Relaxed point defects in Sr12Al14O33 (I-4)

Each is one defect in a periodic cell, named by the atoms that it adds and removes. Nearby atoms may have rearranged, and its site needn't be the most stable one. Unless it was free, the lattice is the bulk crystal's, which may come from another functional.

Pd in place of one Al atom (Al13O33PdSr12, atomic moments summing to 0.9 μB), relaxed in r2SCAN:
59
Lattice="6.1724 -6.1724 6.1325 6.1724 6.1724 6.1325 -6.1724 -6.1724 6.1325" pbc="T T T"
O 0.372 -2.473 2.871
O 2.61 -0.382 3.401
Sr 0.046 -0.09 3.362
Al 3.153 -1.495 4.639
Sr 3.051 1.764 4.622
Pd 0.044 -3.089 4.7
O -0.673 -1.335 5.23
O 2.082 -2.657 5.343
O 5.369 2.254 5.339
O 3.693 -0.398 5.905
Al 6.155 -6.145 6.151
Sr -0.02 -6.126 6.326
O -0.516 -3.785 6.592
O 2.232 -5.383 6.954
O 2.582 1.827 7.114
O 4.84 -6.668 7.179
O -4.888 -5.597 7.184
Al 3.265 0.236 7.503
Sr 4.877 3.124 7.542
Sr 1.63 -3.076 7.635
Al -1.61 -3.057 7.72
Sr 7.442 -3.093 7.703
Al 3.264 -6.359 7.911
Al -3.3 -5.943 7.895
O 7.345 -0.561 8.092
O 4.855 0.619 8.182
O 2.654 -7.999 8.279
O -2.701 -4.321 8.28
O 2.261 -0.76 8.493
O -0.535 -2.461 8.982
Al 6.131 0.01 9.223
O 3.617 -5.7 9.509
O 6.949 -3.863 9.984
O -1.715 -8.681 10.164
O 1.796 -3.528 10.204
O 5.53 -1.315 10.23
O 6.817 1.111 10.364
Al -0.167 -9.439 10.538
Al 0.184 -2.866 10.538
Al 3.068 -4.615 10.764
Sr 3.05 -1.315 10.76
Sr 9.197 1.399 10.808
Sr 3.174 -7.861 10.858
Al 5.931 -2.88 10.961
O -0.545 -11.042 11.193
O 0.516 -1.268 11.221
O 4.315 -3.521 11.339
O 0.838 -8.455 11.536
O 2.494 -5.682 12.038
Sr -0.018 -6.178 12.065
O 6.623 -2.496 12.555
O 3.861 -0.773 13.03
O 3.401 -7.998 13.394
Al 2.81 -6.356 13.657
Al 7.712 -3.06 13.818
Sr 4.348 -3.046 13.847
O 3.811 -5.35 14.636
Sr 6.112 -6.157 15.059
O 6.623 -3.647 15.056

Ag in place of one Sr atom (AgAl14O33Sr11, charge -1), loosely relaxed in r2SCAN:
59
Lattice="6.1724 -6.1724 6.1325 6.1724 6.1724 6.1325 -6.1724 -6.1724 6.1325" pbc="T T T"
O 2.535 -0.442 3.408
O -0.591 -2.36 3.554
Sr 3.084 1.773 4.539
Al 3.137 -1.544 4.632
Sr 3.204 -4.815 4.833
Al 0.271 -3.262 4.754
O 1.888 -2.657 5.134
O 5.328 2.314 5.317
O 3.759 -0.418 5.836
Al 6.124 -6.145 6.124
O -0.813 -3.606 6.127
Sr -0.122 -6.059 6.409
O 4.694 -6.641 7.027
O 2.121 -5.299 7.057
O 2.597 1.802 7.082
O -4.939 -5.716 7.251
Al 3.343 0.21 7.437
Sr 7.409 -3.162 7.522
Al -1.591 -3.13 7.626
Sr 4.806 3.199 7.554
Ag 2.127 -3.085 7.715
Al 3.203 -6.333 7.942
Al -3.339 -6.069 7.889
O 7.327 -0.576 8.095
Sr -0.035 -0.178 8.119
O 4.9 0.672 8.15
O 2.614 -7.991 8.241
O -2.586 -4.486 8.162
O 2.385 -0.882 8.374
O -0.492 -2.59 8.858
Al 6.159 0.066 9.226
O 3.637 -5.722 9.534
Sr 6.18 -6.111 9.843
O 7.016 -3.696 9.898
O -1.735 -8.736 10.152
O 1.789 -3.566 10.338
O 5.543 -1.164 10.321
O 6.834 1.246 10.338
Al -0.105 -9.407 10.483
Al 0.179 -2.856 10.459
Sr 2.997 -1.36 10.69
Al 3.116 -4.622 10.802
Al 5.971 -2.779 10.925
Sr 3.568 -7.827 10.997
O 4.362 -3.456 11.226
O 0.477 -1.253 11.174
O -0.47 -10.835 11.436
O 0.953 -8.345 11.363
O 5.472 -6.446 12.034
Sr 0.097 -6.103 11.987
O 2.54 -5.598 12.153
O 6.643 -2.449 12.539
O 3.81 -0.934 13.044
O 3.364 -8.065 13.469
Al 2.831 -6.391 13.722
Sr 4.408 -3.249 13.77
Al 7.707 -3.079 13.801
O 3.774 -5.428 14.801
O 6.6 -3.729 14.996

Ag in place of one Sr atom (AgAl14O33Sr11, charge +1), loosely relaxed in r2SCAN:
59
Lattice="6.1724 -6.1724 6.1325 6.1724 6.1724 6.1325 -6.1724 -6.1724 6.1325" pbc="T T T"
O 2.589 -0.431 3.36
O -0.666 -2.201 3.822
Al 3.18 -1.517 4.607
Sr 3.234 1.792 4.56
Al 0.311 -3.222 4.813
O 1.921 -2.591 5.201
O 3.766 -0.441 5.871
Al -6.078 -6.085 6.129
Sr 0.014 -6.109 6.424
O -0.365 -3.577 6.408
O 2.324 -5.371 6.93
O 2.717 1.836 7.083
O 4.966 -6.644 7.184
O -4.794 -5.573 7.201
Al 3.371 0.232 7.469
Al -1.453 -3.076 7.697
Sr 1.84 -3.076 7.697
Sr 4.934 3.142 7.696
Al 3.356 -6.367 7.89
Al -3.206 -5.951 7.873
Ag 7.562 -3.025 7.913
O 2.763 -8.008 8.208
O -2.348 -4.461 8.249
O 7.52 -0.499 8.176
O 4.955 0.604 8.191
O 2.368 -0.774 8.45
O -0.355 -2.533 8.967
Sr 0.052 -0.009 8.986
Al 6.247 0.038 9.246
Sr 6.259 -6.044 9.378
O 3.713 -5.705 9.498
O 7.112 -3.829 10.02
O -1.779 -8.827 10.171
O 1.919 -3.514 10.233
O 5.677 -1.202 10.346
O 6.811 1.332 10.295
Al -0.118 -9.401 10.457
O 0.766 -7.722 10.461
Al 0.306 -2.853 10.578
Sr 3.163 -1.305 10.744
Sr 3.208 -7.915 10.805
Al 3.18 -4.618 10.765
Sr 9.353 1.345 10.786
Al 6.075 -2.817 10.954
O -0.461 -11.025 11.146
O 0.642 -1.231 11.217
O 4.476 -3.538 11.268
O -0.674 -3.846 11.588
O 0.914 -8.628 11.755
Sr 0.11 -6.118 12.148
O 2.653 -5.673 12.064
O 6.71 -2.462 12.571
O 3.92 -0.841 13.024
O 3.707 -7.938 13.293
Al 2.966 -6.386 13.667
Sr 4.484 -3.106 13.792
Al 7.808 -3.074 13.797
O 3.95 -5.368 14.655
O 6.708 -3.726 15.004

Ag in place of one Sr atom (AgAl14O33Sr11, charge -3), loosely relaxed in r2SCAN:
59
Lattice="6.1724 -6.1724 6.1325 6.1724 6.1724 6.1325 -6.1724 -6.1724 6.1325" pbc="T T T"
O 2.532 -0.453 3.383
O -0.603 -2.324 3.568
Sr 3.165 1.769 4.509
Al 3.125 -1.54 4.651
Al 0.257 -3.244 4.755
Sr 3.156 -4.801 4.93
O 1.876 -2.663 5.062
O 3.603 -0.348 5.857
O -0.826 -3.549 6.138
Sr -0.193 -6.032 6.391
O 2.057 -5.661 6.908
O 2.673 1.953 6.972
O 4.722 -6.681 7.053
O -4.961 -5.673 7.226
Al 3.287 0.339 7.474
Sr 4.885 3.2 7.526
Sr 7.376 -3.154 7.611
Al -1.599 -3.116 7.649
Ag 4.179 -2.925 7.654
Al 3.201 -6.41 7.937
Al -3.373 -6.078 7.861
O -2.556 -4.525 8.123
O 7.324 -0.572 8.13
O 4.909 0.704 8.125
Sr -0.108 -0.172 8.269
O 2.677 -8.065 8.359
O 2.255 -0.379 8.618
O -0.605 -2.603 8.976
Al 6.123 0.056 9.229
O 3.611 -5.788 9.541
Sr 6.142 -6.067 9.924
O 7.093 -3.696 10.01
O -1.668 -8.662 10.194
O 1.822 -3.597 10.287
O 6.761 1.264 10.33
O 5.542 -1.158 10.363
Al -0.092 -9.499 10.467
Al 0.211 -2.968 10.491
Sr 2.981 -1.426 10.601
Al 3.104 -4.662 10.786
Sr 3.522 -7.877 10.986
Al 5.97 -2.781 10.954
O -0.464 -11.076 11.152
O 4.384 -3.529 11.254
O 0.495 -1.429 11.332
O 1.028 -8.525 11.374
O -0.752 -4.04 11.467
O 5.425 -6.417 12.117
Sr -0.012 -6.344 12.059
O 2.468 -5.661 12.112
Al 12.297 -0.029 12.243
O 6.606 -2.406 12.576
O 3.738 -0.965 13.007
O 3.357 -8.049 13.509
Al 2.806 -6.371 13.71
Sr 4.403 -3.217 13.779
Al 7.727 -3.041 13.79
O 3.69 -5.357 14.791
O 6.579 -3.705 14.938

Ag in place of one Sr atom (AgAl14O33Sr11, atomic moments summing to 0.9 μB), loosely relaxed in r2SCAN:
59
Lattice="6.1724 -6.1724 6.1325 6.1724 6.1724 6.1325 -6.1724 -6.1724 6.1325" pbc="T T T"
Sr 0.084 0.067 3.252
O 2.611 -0.423 3.375
O -0.72 -2.234 3.842
Al 3.184 -1.523 4.62
Sr 3.24 1.794 4.556
Al 0.283 -3.233 4.834
O 1.886 -2.563 5.199
O 3.747 -0.451 5.892
Al -6.075 -6.074 6.111
O -0.35 -3.613 6.439
Sr 0.061 -6.125 6.464
O 2.361 -5.351 6.925
O 2.731 1.831 7.086
O 4.984 -6.642 7.183
O -4.779 -5.667 7.207
Al 3.384 0.232 7.486
Al -1.461 -3.058 7.689
Sr 1.841 -3.067 7.7
Sr 4.955 3.125 7.69
Ag 7.213 -3.164 7.848
Al 3.381 -6.358 7.886
Al -3.186 -5.945 7.885
O 2.808 -8.01 8.158
O 7.557 -0.453 8.202
O 4.963 0.599 8.208
O -2.378 -4.428 8.25
O 2.376 -0.767 8.474
O -0.352 -2.537 8.968
Sr 0.049 0.016 9.01
Al 6.269 0.042 9.253
O 3.729 -5.691 9.492
O 7.087 -3.833 9.978
O 0.609 -7.534 10.118
O -1.793 -8.853 10.213
O 1.937 -3.494 10.226
O 6.816 1.329 10.323
O 5.685 -1.199 10.357
Al -0.037 -9.261 10.508
Al 0.308 -2.868 10.575
Sr 3.028 -7.919 10.786
Al 3.183 -4.615 10.766
Sr 3.163 -1.297 10.773
Sr 9.391 1.362 10.774
Al 6.073 -2.822 10.948
O -0.441 -11.012 11.129
O 0.634 -1.246 11.217
O 4.478 -3.534 11.291
O -0.666 -3.875 11.578
O 0.923 -8.745 11.936
Sr 0.119 -6.237 12.1
O 2.632 -5.664 12.05
O 6.744 -2.489 12.555
O 3.96 -0.826 13.044
O 3.798 -7.874 13.248
Al 2.984 -6.373 13.652
Sr 4.55 -3.072 13.848
Al 7.829 -3.073 13.81
O 3.966 -5.331 14.628
O 6.755 -3.73 15.032

Ag in place of one Sr atom (AgAl14O33Sr11, charge -2, atomic moments summing to 0.4 μB), loosely relaxed in r2SCAN:
59
Lattice="6.1724 -6.1724 6.1325 6.1724 6.1724 6.1325 -6.1724 -6.1724 6.1325" pbc="T T T"
O 2.513 -0.451 3.405
O -0.585 -2.341 3.552
Sr 3.098 1.773 4.522
Al 3.124 -1.542 4.651
Al 0.262 -3.245 4.763
Sr 3.181 -4.804 4.869
O 1.876 -2.652 5.145
O 3.698 -0.376 5.842
O -0.85 -3.577 6.117
Sr -0.157 -6.033 6.401
O 2.087 -5.475 6.977
O 2.629 1.879 7.021
O 4.722 -6.656 7.065
O -4.949 -5.689 7.243
Sr 7.295 -3.147 7.547
Al 3.322 0.28 7.45
Sr 4.849 3.205 7.532
Al -1.621 -3.121 7.628
Ag 2.979 -3.039 7.719
Al 3.2 -6.366 7.94
Al -3.358 -6.07 7.888
O 7.309 -0.572 8.104
Sr -0.058 -0.193 8.14
O 4.908 0.707 8.128
O -2.576 -4.505 8.16
O 2.651 -8.029 8.295
O 2.323 -0.646 8.486
O -0.568 -2.572 8.894
Al 6.137 0.079 9.225
O 3.608 -5.759 9.545
Sr 6.15 -6.086 9.85
O 7.029 -3.686 9.937
O -1.727 -8.709 10.156
O 1.802 -3.571 10.276
O 5.535 -1.148 10.334
O 6.806 1.265 10.332
Al 0.188 -2.892 10.444
Al -0.115 -9.44 10.463
Sr 2.984 -1.377 10.669
Al 3.104 -4.628 10.788
Al 5.958 -2.767 10.936
Sr 3.545 -7.853 10.992
O 4.364 -3.48 11.248
O 0.481 -1.331 11.247
O -0.462 -10.933 11.314
O 0.948 -8.397 11.359
O -0.812 -3.923 11.43
O 5.442 -6.456 12.04
Sr 0.049 -6.171 12.007
O 2.497 -5.603 12.138
Al 12.297 0.005 12.254
O 6.626 -2.422 12.551
O 3.775 -0.947 13.044
O 3.315 -8.074 13.473
Al 2.804 -6.389 13.709
Sr 4.391 -3.239 13.773
Al 7.716 -3.056 13.79
O 3.74 -5.416 14.786
O 6.585 -3.714 14.96

Zn in place of one Al atom (Al13O33Sr12Zn, charge -1), loosely relaxed in r2SCAN:
59
Lattice="6.1724 -6.1724 6.1325 6.1724 6.1724 6.1325 -6.1724 -6.1724 6.1325" pbc="T T T"
O 2.511 -0.479 3.352
Sr -0.01 -0.069 3.664
O -0.843 -2.46 3.802
Al 3.039 -1.559 4.634
Al 0.208 -3.385 4.803
Sr 2.545 1.642 4.896
O 1.829 -2.739 5.116
O 5.182 2.328 5.258
O 3.729 -0.599 5.927
O 0.681 0.188 5.858
Al 6.201 -6.132 6.17
Sr 0.156 -6.266 6.353
O -0.47 -3.755 6.407
O 2.401 -5.284 6.877
O -2.102 -6.94 7.021
O -4.665 -5.677 6.999
O 5.003 -6.663 7.327
O 2.847 1.755 7.292
Sr 7.477 -3.178 7.515
Al 3.425 0.135 7.52
Al -1.552 -3.104 7.646
Sr 4.8 3.137 7.593
Sr 1.789 -3.033 7.651
Al 3.385 -6.263 7.908
Al -3.194 -5.957 7.934
O 5.08 0.571 8.026
Sr 0.161 0.061 8.114
O 7.489 -0.682 8.157
O 2.704 -7.827 8.257
O -2.643 -4.314 8.296
O 2.499 -0.872 8.575
O -0.423 -2.434 8.805
Al 6.217 -0.043 9.183
O 3.652 -5.607 9.53
O 6.71 -3.788 9.681
O -1.851 -8.792 10.16
O 1.661 -3.574 10.198
O 5.461 -1.199 10.252
O 6.817 1.184 10.289
Al 0.056 -2.823 10.465
Al -0.241 -9.448 10.561
Sr 3.077 -7.893 10.664
Sr 9.349 1.318 10.698
Al 2.995 -4.565 10.761
Al 5.812 -2.849 10.813
Sr 2.941 -1.215 10.916
O 0.433 -1.283 11.234
O 4.187 -3.407 11.296
O 0.792 -8.351 11.42
O -0.604 -10.879 11.52
Sr -0.039 -6.075 11.939
O 2.471 -5.689 12.009
O 6.619 -2.528 12.335
O 3.554 -8.017 13.157
Al 2.875 -6.424 13.58
Sr 4.517 -3.111 13.789
Zn 7.718 -3.079 13.832
O 3.867 -5.4 14.542
O 6.489 -3.788 15.127

Zn in place of one Al atom (Al13O33Sr12Zn, charge +1), loosely relaxed in r2SCAN:
59
Lattice="6.1724 -6.1724 6.1325 6.1724 6.1724 6.1325 -6.1724 -6.1724 6.1325" pbc="T T T"
O 2.613 -0.403 3.335
Sr 0.048 -0.132 3.438
O -1.05 -2.276 3.658
Sr 3.028 1.784 4.641
Zn -0.125 -3.436 4.749
Al 3.104 -1.405 4.665
O 1.79 -2.536 5.118
O 5.341 2.322 5.35
O 1.162 -1.241 5.641
O 3.767 -0.392 5.922
Al 6.177 -6.134 6.152
Sr 0.109 -6.173 6.372
O -0.503 -3.808 6.599
O -2.229 -6.882 6.903
O 2.357 -5.22 6.913
O 4.894 -6.674 7.209
O -4.872 -5.605 7.202
O 2.607 1.856 7.171
Al 3.326 0.258 7.522
Sr 1.642 -2.945 7.608
Sr 4.777 3.164 7.596
Al -1.591 -3.056 7.714
Sr 7.439 -3.083 7.69
Al 3.309 -6.275 7.886
Al -3.258 -5.892 7.874
O 2.526 -7.859 8.145
O 7.438 -0.591 8.092
O 4.941 0.645 8.163
O -2.728 -4.255 8.306
O 2.342 -0.712 8.549
O -0.526 -2.407 8.959
Al 6.189 -0.043 9.2
O 3.656 -5.68 9.513
O 6.907 -3.935 9.966
O -1.868 -8.76 10.243
O 1.773 -3.518 10.163
O 5.557 -1.346 10.193
O 6.876 1.068 10.334
Al 0.175 -2.833 10.525
Al -0.245 -9.409 10.563
Sr 3.012 -7.876 10.713
Al 3.05 -4.586 10.735
Sr 3.079 -1.293 10.782
Sr 9.249 1.376 10.751
Al 5.909 -2.911 10.924
O -0.545 -11.037 11.196
O 0.552 -1.245 11.22
O 4.291 -3.506 11.339
O 0.744 -8.411 11.551
O 2.501 -5.658 12.012
Sr 0.019 -6.096 12.077
O 6.6 -2.552 12.515
O 3.536 -7.963 13.211
Al 2.879 -6.364 13.598
Sr 4.381 -3.017 13.83
Al 7.682 -3.033 13.802
O 3.869 -5.35 14.592
Sr 6.191 -6.113 15.089
O 6.59 -3.551 15.077

Zn in place of one Al atom (Al13O33Sr12Zn, atomic moments summing to 0.8 μB), loosely relaxed in r2SCAN:
59
Lattice="6.1724 -6.1724 6.1325 6.1724 6.1724 6.1325 -6.1724 -6.1724 6.1325" pbc="T T T"
O 2.517 -0.465 3.362
Sr 0.006 -0.04 3.449
O -0.81 -2.383 3.799
Al 3.069 -1.559 4.614
Sr 2.827 1.707 4.738
Al 0.211 -3.343 4.796
O 1.812 -2.66 5.163
O 5.237 2.385 5.306
O 3.752 -0.55 5.867
O 0.51 0.038 5.926
Al 6.176 -6.128 6.14
Sr 0.091 -6.255 6.337
O -0.476 -3.739 6.386
O 2.353 -5.348 6.85
O -2.193 -6.97 6.956
O -4.782 -5.682 7.12
O 2.773 1.718 7.159
O 4.961 -6.724 7.25
Sr 7.462 -3.146 7.543
Al 3.402 0.13 7.47
Al -1.552 -3.121 7.636
Sr 4.744 3.097 7.649
Sr 1.785 -3.111 7.671
Al 3.354 -6.314 7.875
Al -3.234 -5.98 7.911
O 5.031 0.573 8.043
O 7.482 -0.628 8.119
O 2.712 -7.875 8.293
O -2.63 -4.351 8.272
O 2.486 -0.912 8.499
Sr 0.144 0.007 8.48
O -0.423 -2.493 8.818
Al 6.219 -0.013 9.169
O 3.661 -5.595 9.467
O 6.837 -3.822 9.778
O -1.862 -8.809 10.137
O 1.707 -3.55 10.24
O 5.525 -1.217 10.227
O 6.804 1.233 10.263
Al 0.103 -2.799 10.476
Al -0.245 -9.427 10.569
Sr 3.097 -7.884 10.684
Al 3.042 -4.579 10.742
Sr 9.324 1.323 10.703
Al 5.879 -2.849 10.833
Sr 3.015 -1.274 10.828
O 0.465 -1.169 11.083
O 4.258 -3.447 11.26
O 0.783 -8.336 11.44
O -0.622 -10.861 11.521
Sr 0.021 -6.056 11.978
O 2.542 -5.694 12.005
O 6.565 -2.511 12.4
O 3.533 -8.041 13.186
Al 2.905 -6.427 13.588
Sr 4.515 -3.128 13.782
Zn 7.713 -3.095 13.832
O 3.906 -5.438 14.578
O 6.508 -3.802 15.155

Fe in place of one Al atom (Al13FeO33Sr12, charge -1, atomic moments summing to 3.8 μB), loosely relaxed in r2SCAN:
59
Lattice="6.1724 -6.1724 6.1325 6.1724 6.1724 6.1325 -6.1724 -6.1724 6.1325" pbc="T T T"
O 2.474 -0.427 3.418
O -0.937 -2.173 3.749
Al 3.176 -1.539 4.583
Sr 2.998 1.772 4.635
Fe 0.178 -3.341 4.653
O 2.002 -2.65 5.199
O 5.316 2.31 5.354
O 3.742 -0.437 5.858
Sr 0.022 -6.207 6.358
O -0.572 -3.844 6.468
O -4.785 -5.687 7.048
O 2.267 -5.317 6.996
O 4.826 -6.692 7.06
O 2.773 1.859 7.155
Al 3.375 0.219 7.479
Sr 7.449 -3.223 7.559
Sr 1.623 -3.046 7.57
Al -1.614 -3.17 7.669
Sr 4.891 3.181 7.657
Al 3.318 -6.345 7.894
Al -3.296 -6.059 7.911
O 7.385 -0.706 8.028
O 4.991 0.605 8.127
O 2.62 -7.959 8.193
O -2.685 -4.415 8.29
O 2.409 -0.812 8.47
O -0.534 -2.517 8.896
Al 6.226 -0.082 9.191
O 3.651 -5.735 9.526
O 6.953 -3.798 9.834
O -1.735 -8.743 10.057
O 1.724 -3.603 10.158
Sr 6.158 -6.124 10.311
O 5.526 -1.283 10.25
O 6.964 1 10.326
Al -0.161 -9.422 10.468
Al 0.14 -2.868 10.489
Sr 3.073 -7.91 10.727
Al 3.052 -4.608 10.723
Sr 3.039 -1.292 10.803
Sr 9.326 1.351 10.848
Al 5.949 -2.886 10.893
O -0.49 -10.972 11.238
O 4.27 -3.433 11.154
O 0.527 -1.291 11.161
O 0.789 -8.377 11.46
Sr 0.03 -6.109 12.038
O 2.538 -5.645 12.061
Al 0.009 0.007 12.223
O 6.738 -2.493 12.442
O 5.984 -5.426 12.52
O 3.918 -0.932 13.126
O 3.47 -8.081 13.225
Al 2.857 -6.46 13.629
Sr 4.561 -3.455 13.634
Al 7.758 -3.104 13.738
Sr 6.186 -6.154 14.717
O 3.747 -5.511 14.751
O 6.725 -3.641 15.043

Fe in place of one Al atom (Al13FeO33Sr12, charge +1, atomic moments summing to 3.8 μB), relaxed in r2SCAN:
59
Lattice="6.1724 -6.1724 6.1325 6.1724 6.1724 6.1325 -6.1724 -6.1724 6.1325" pbc="T T T"
O 2.544 -0.474 3.362
Sr 0 -0.045 3.409
O -0.83 -2.477 3.496
Al 3.172 -1.535 4.617
Sr 3.047 1.722 4.603
Fe 0.149 -2.939 4.909
O 2.054 -2.742 5.182
O -0.131 -1.35 5.598
O 3.674 -0.437 5.89
Al 6.171 -6.154 6.143
Sr 0.012 -6.113 6.339
O -0.561 -3.774 6.502
O -2.286 -6.942 6.901
O 2.275 -5.329 6.948
O 2.619 1.841 7.089
O 4.865 -6.676 7.186
O -4.902 -5.612 7.222
Al 3.301 0.243 7.486
Sr 4.8 3.135 7.469
Sr 1.691 -3.01 7.616
Al -1.594 -3.067 7.721
Sr 7.473 -3.068 7.693
Al 3.28 -6.341 7.907
Al -3.298 -5.957 7.889
O 4.906 0.633 8.118
O 2.617 -7.958 8.228
O 7.417 -0.479 8.161
O -2.684 -4.335 8.281
O 2.316 -0.748 8.496
O -0.48 -2.482 8.941
Al 6.159 0.13 9.242
O 3.672 -5.716 9.52
O 6.939 -3.86 9.957
O -1.677 -8.697 10.166
O 1.826 -3.529 10.159
O 5.61 -1.211 10.27
O 6.721 1.376 10.355
Al -0.12 -9.454 10.521
Al 0.21 -2.892 10.512
Al 3.091 -4.602 10.745
Sr 3.254 -7.912 10.811
Sr 3.073 -1.299 10.761
Sr 9.246 1.33 10.778
Al 5.956 -2.83 10.93
O -0.515 -11.057 11.176
O 0.532 -1.303 11.239
O 4.34 -3.487 11.289
O -0.79 -3.957 11.423
O 0.907 -8.473 11.507
O 2.535 -5.676 12.022
Sr 0.019 -6.198 12.05
O 6.638 -2.495 12.533
O 3.459 -7.984 13.352
Al 2.861 -6.337 13.638
Al 7.723 -3.057 13.795
Sr 4.432 -3.048 13.821
O 3.871 -5.333 14.609
Sr 6.157 -6.169 15.025
O 6.65 -3.664 15.032

Fe in place of one Al atom (Al13FeO33Sr12, charge -3, atomic moments summing to 3.6 μB), loosely relaxed in r2SCAN:
59
Lattice="6.1724 -6.1724 6.1325 6.1724 6.1724 6.1325 -6.1724 -6.1724 6.1325" pbc="T T T"
O 2.471 -0.409 3.366
Sr -0.038 -0.132 3.681
O -0.937 -2.486 3.903
Al 2.986 -1.518 4.631
Al 0.176 -3.412 4.836
O 1.778 -2.702 5.138
Sr 2.365 1.737 5.136
O 5.064 2.449 5.251
O 5.49 -4.653 5.455
O 3.682 -0.537 5.91
O 0.622 0.177 5.879
Sr 0.191 -6.364 6.424
O -0.435 -3.822 6.448
O 2.493 -5.312 6.784
O -4.584 -5.652 6.862
O -2.097 -6.926 7.014
O 5.144 -6.632 7.384
Sr 7.483 -3.178 7.548
O 2.789 1.683 7.538
Al -1.557 -3.122 7.616
Al 3.476 0.084 7.568
Sr 4.905 3.076 7.648
Sr 1.781 -3.139 7.683
Al 3.487 -6.247 7.84
Al -3.191 -5.943 7.93
O 5.17 0.476 7.953
O 2.931 -7.873 8.068
Sr 0.241 0.059 8.17
O -2.671 -4.291 8.273
O 7.632 -0.74 8.322
O 2.588 -1.017 8.571
O -0.435 -2.43 8.767
Al 6.263 -0.078 9.189
O 3.588 -5.583 9.484
O 6.623 -3.847 9.663
O -1.919 -8.778 10.176
O 1.57 -3.6 10.245
O 5.457 -1.216 10.252
O 6.782 1.17 10.31
Al -0.01 -2.761 10.452
Al -0.312 -9.405 10.615
Sr 2.96 -7.879 10.59
Sr 9.302 1.325 10.59
Al 2.937 -4.574 10.769
Al 5.773 -2.869 10.803
Sr 2.899 -1.219 10.986
O 0.37 -1.147 11.065
O 4.146 -3.419 11.278
O 0.716 -8.344 11.52
Sr -0.092 -5.987 11.73
O 2.453 -5.761 11.978
Al 0.051 -12.258 12.266
O 6.678 -2.645 12.287
O 3.556 -8.055 13.069
Al 2.912 -6.459 13.556
Sr 4.472 -3.101 13.789
Fe 7.66 -2.88 14.143
O 3.967 -5.468 14.487
O 6.427 -3.845 15.208

Fe in place of one Al atom (Al13FeO33Sr12, charge -2, atomic moments summing to 3.5 μB), loosely relaxed in r2SCAN:
59
Lattice="6.1724 -6.1724 6.1325 6.1724 6.1724 6.1325 -6.1724 -6.1724 6.1325" pbc="T T T"
O 2.479 -0.424 3.437
O -0.887 -2.108 3.726
Fe 0.121 -3.413 4.54
Al 3.161 -1.553 4.599
Sr 3.037 1.776 4.619
O 1.988 -2.656 5.222
O 5.332 2.325 5.377
O 3.746 -0.424 5.84
Sr -0.021 -6.162 6.329
O -0.468 -3.792 6.543
O 4.789 -6.711 7.02
O 2.248 -5.347 7.001
O -4.843 -5.701 7.129
O 2.754 1.857 7.129
Sr 7.458 -3.228 7.539
Al 3.374 0.221 7.464
Sr 1.634 -3.064 7.578
Al -1.593 -3.166 7.678
Sr 4.872 3.173 7.683
Al 3.307 -6.364 7.898
Al -3.315 -6.066 7.923
O 7.392 -0.71 8.017
O 5.006 0.587 8.08
O 2.613 -7.975 8.203
O -2.676 -4.423 8.275
O 2.406 -0.825 8.434
Sr 0.03 0.018 8.61
O -0.563 -2.496 8.943
Al 6.222 -0.082 9.17
O 3.653 -5.734 9.519
O 6.982 -3.78 9.848
O -1.75 -8.756 10.062
O 1.72 -3.614 10.167
O 5.526 -1.286 10.224
Sr 6.168 -6.11 10.323
O 6.995 0.976 10.303
Al -0.166 -9.421 10.467
Al 0.153 -2.853 10.509
Sr 3.102 -7.985 10.722
Al 3.058 -4.612 10.721
Sr 3.05 -1.228 10.782
Al 5.954 -2.87 10.888
Sr 9.327 1.357 10.878
O 4.279 -3.433 11.143
O -0.486 -10.971 11.244
O 0.55 -1.277 11.175
O 0.778 -8.367 11.453
Sr 0.041 -6.109 12.027
O 2.555 -5.647 12.065
O 6.726 -2.474 12.443
O 5.965 -5.425 12.544
O 3.895 -0.941 13.14
O 3.479 -8.083 13.233
Al 2.868 -6.463 13.632
Sr 4.533 -3.446 13.627
Al 7.745 -3.104 13.735
O 3.75 -5.518 14.765
O 6.685 -3.627 15.023
Al 6.173 -6.166 18.369

Fe in place of one Al atom (Al13FeO33Sr12, atomic moments summing to 4.7 μB), loosely relaxed in r2SCAN:
59
Lattice="6.1724 -6.1724 6.1325 6.1724 6.1724 6.1325 -6.1724 -6.1724 6.1325" pbc="T T T"
O 2.543 -0.489 3.366
O -0.823 -2.313 3.634
Al 3.19 -1.53 4.629
Sr 3.021 1.723 4.639
Fe 0.178 -2.541 5.157
O 2.09 -2.707 5.268
O 5.349 2.241 5.336
O 0.001 -0.824 5.885
O 3.718 -0.412 5.869
Al 6.161 -6.167 6.157
Sr -0.006 -6.059 6.232
O -0.508 -3.677 6.549
O 2.26 -5.38 6.939
O 2.62 1.817 7.119
O 4.861 -6.706 7.208
O -4.913 -5.618 7.255
Al 3.325 0.217 7.479
Sr 7.464 -3.115 7.629
Sr 4.873 3.102 7.617
Sr 1.765 -3.106 7.708
Al -1.592 -3.071 7.77
Al 3.274 -6.377 7.9
Al -3.304 -5.969 7.9
O 7.357 -0.634 8.016
O 4.924 0.608 8.108
Sr -0.034 -0.038 8.223
O 2.614 -7.991 8.251
O -2.675 -4.351 8.296
O 2.349 -0.803 8.468
O -0.493 -2.448 8.989
Al 6.181 -0.018 9.181
O 3.63 -5.687 9.493
Sr 6.144 -6.13 9.604
O 6.96 -3.82 9.931
O -1.666 -8.685 10.146
O 1.795 -3.545 10.203
O 5.503 -1.313 10.187
O 6.908 1.059 10.291
Al -0.129 -9.508 10.489
Al 0.186 -2.86 10.565
Sr 3.03 -1.296 10.744
Sr 3.22 -7.884 10.791
Al 3.072 -4.617 10.761
Sr 9.243 1.335 10.751
Al 5.932 -2.855 10.922
O -0.537 -11.032 11.262
O 4.33 -3.53 11.321
O 0.92 -8.503 11.435
O 0.581 -1.35 11.362
Sr 0.005 -6.216 11.982
O 2.488 -5.712 11.996
O 6.647 -2.485 12.51
O 3.872 -0.756 13.01
O 3.476 -8 13.345
Al 2.814 -6.372 13.612
Al 7.715 -3.07 13.786
Sr 4.416 -3.025 13.825
O 3.798 -5.32 14.557
O 6.613 -3.718 14.984
